Relaxed point defects in Li8Cd2As2Se3 (R-3m)

Each is one defect in a periodic cell, named by the atoms that it adds and removes. Nearby atoms may have rearranged, and its site needn't be the most stable one. Unless it was free, the lattice is the bulk crystal's, which may come from another functional.

One Se vacancy (As14Cd14Li56Se20), relaxed in r2SCAN+rVV10:
104
Lattice="8.6505 7.4916 0 -19.4637 -3.7458 0 8.6505 4.9944 17.5635" pbc="T T T"
Se -12.976 0 0.004
Se -8.651 0.001 0.003
Se -4.326 -0.001 0.003
Se 0 0.009 0.023
Se -6.487 3.746 0.002
Se -2.155 3.742 0.023
Se 2.155 3.741 0.024
Li -15.138 -1.251 0.838
Li -10.812 -1.247 0.838
Li -8.648 2.499 0.838
Li -4.325 2.494 0.838
Li 2.16 6.244 0.838
Li 6.486 6.244 0.838
Li 0 2.497 0.918
Li -12.976 0 2.574
Li -8.65 0.004 2.571
Li -4.329 -0.002 2.571
Li -6.484 3.743 2.571
Li -2.197 3.766 2.587
Li 2.196 3.765 2.588
Li 8.651 7.451 2.587
Se -15.135 -1.249 3.41
Se -10.815 -1.245 3.41
Se -8.65 2.493 3.411
Se -4.328 2.498 3.411
Se 2.165 6.244 3.41
Se 6.485 6.241 3.41
Li -17.274 -2.513 4.216
Li -10.813 1.244 4.238
Li -6.488 1.248 4.234
Li -2.188 1.233 4.215
Li -4.329 4.996 4.239
Li -0.001 5.025 4.216
Li 4.329 4.996 4.238
Li 0 2.497 5.899
Li -15.138 -1.247 5.982
Li -8.653 2.495 5.982
Li -4.325 2.499 5.982
Li -2.166 6.241 5.982
Li 2.165 6.241 5.982
Li 6.49 6.24 5.982
As -2.154 1.253 6.838
As 0 4.985 6.839
As 10.806 8.745 6.838
As -10.812 1.249 6.87
As -6.487 1.249 6.868
As -4.326 4.994 6.87
As 4.325 4.996 6.87
Cd -12.975 0 7.834
Cd -8.649 -0.01 7.826
Cd -2.155 3.741 7.822
Cd 2.156 3.742 7.821
Cd -6.496 3.75 7.826
Cd 4.335 7.498 7.825
Cd 8.652 7.501 7.821
Cd -10.813 1.25 9.737
Cd -6.489 1.248 9.737
Cd -4.326 4.993 9.738
Cd -0.001 4.996 9.728
Cd 4.323 4.994 9.737
Cd 6.485 8.739 9.727
Cd 10.814 8.738 9.727
As -12.977 0 10.705
As -6.489 3.746 10.704
As -2.161 3.744 10.697
As 2.159 3.743 10.696
As 0 7.491 10.703
As 4.326 7.492 10.703
As 8.65 7.494 10.696
Li -8.651 2.499 11.59
Li -4.324 2.497 11.589
Li 0 2.497 11.587
Li -2.163 6.244 11.589
Li 2.162 6.243 11.587
Li 6.489 6.244 11.589
Li 12.975 9.989 11.589
Li -6.49 3.746 13.343
Li -2.161 3.745 13.339
Li 2.161 3.744 13.338
Li -0.001 7.492 13.342
Li 4.327 7.492 13.342
Li 8.65 7.493 13.338
Li 15.138 11.238 13.342
Se -8.653 2.498 14.165
Se -4.324 2.497 14.163
Se -2.163 6.244 14.163
Se 2.163 6.243 14.158
Se 6.49 6.244 14.165
Se 8.65 9.988 14.165
Se 12.973 9.989 14.163
Li -10.813 1.252 15.002
Li -4.325 4.995 14.994
Li 0 4.993 14.995
Li 4.326 4.995 14.994
Li 2.162 8.741 14.993
Li 6.491 8.739 15.002
Li 10.81 8.74 15.002
Li -8.659 2.502 16.742
Li -4.324 2.496 16.736
Li -2.163 6.245 16.737
Li 2.162 6.243 16.73
Li 6.496 6.248 16.742
Li 8.65 9.979 16.742
Li 12.974 9.988 16.737
